Relaxed crystal structures

ZrZn2Ge2 (Cmcm), relaxed in r2SCAN:
{"group": "Cmcm", "cell": {"a": 3.806, "b": 22.854, "c": 3.809}, "sites": [["Zr", "4c", 0, 0.1548, 0.25], ["Zn", "4c", 0, 0.5426, 0.25], ["Zn", "4c", 0, 0.9585, 0.25], ["Ge", "4c", 0, 0.3782, 0.25], ["Ge", "4c", 0, 0.7499, 0.25]]}

Zr5TcZn4 (P4/mmm), relaxed in r2SCAN:
{"group": "P4/mmm", "cell": {"a": 3.337, "c": 16.412}, "sites": [["Zr", "1a", 0, 0, 0], ["Zr", "2g", 0, 0, 0.2018], ["Zr", "2g", 0, 0, 0.4051], ["Tc", "1d", 0.5, 0.5, 0.5], ["Zn", "2h", 0.5, 0.5, 0.1004], ["Zn", "2h", 0.5, 0.5, 0.3019]]}

ZrNiZn4 (Pmma), relaxed in r2SCAN:
{"group": "Pmma", "cell": {"a": 6.717, "b": 4.017, "c": 6.59}, "sites": [["Zr", "2e", 0.25, 0, 0.3799], ["Ni", "2e", 0.25, 0, 0.7612], ["Zn", "2a", 0, 0, 0], ["Zn", "2f", 0.25, 0.5, 0.0453], ["Zn", "4j", 0.0555, 0.5, 0.6837]]}

ZrNiZn4 (R3m), relaxed in r2SCAN:
{"group": "R3m", "cell": {"a": 4.964, "c": 12.335}, "sites": [["Zr", "3a", 0, 0, 0], ["Zn", "3a", 0, 0, 0.2588], ["Ni", "3a", 0, 0, 0.631], ["Zn", "9b", 0.5001, 0.4999, 0.1309]]}

ZrZn2In (P4/mmm), relaxed in r2SCAN:
{"group": "P4/mmm", "cell": {"a": 4.2, "c": 4.106}, "sites": [["Zr", "1a", 0, 0, 0], ["Zn", "2e", 0, 0.5, 0.5], ["In", "1c", 0.5, 0.5, 0]]}

ZrCuZn5 (P4/mmm), relaxed in r2SCAN:
{"group": "P4/mmm", "cell": {"a": 4.132, "c": 6.466}, "sites": [["Zr", "1a", 0, 0, 0], ["Cu", "1b", 0, 0, 0.5], ["Zn", "1c", 0.5, 0.5, 0], ["Zn", "4i", 0, 0.5, 0.2956]]}

ZrCuZn5 (Pnma), relaxed in r2SCAN:
{"group": "Pnma", "cell": {"a": 8.202, "b": 4.905, "c": 10.232}, "sites": [["Zr", "4c", 0.26, 0.25, 0.5668], ["Zn", "8d", 0.0616, 0.507, 0.3053], ["Zn", "4c", 0.1499, 0.25, 0.8517], ["Cu", "4c", 0.3025, 0.25, 0.2472], ["Zn", "4c", 0.0457, 0.25, 0.0871], ["Zn", "4c", 0.4108, 0.25, 0.0199]]}
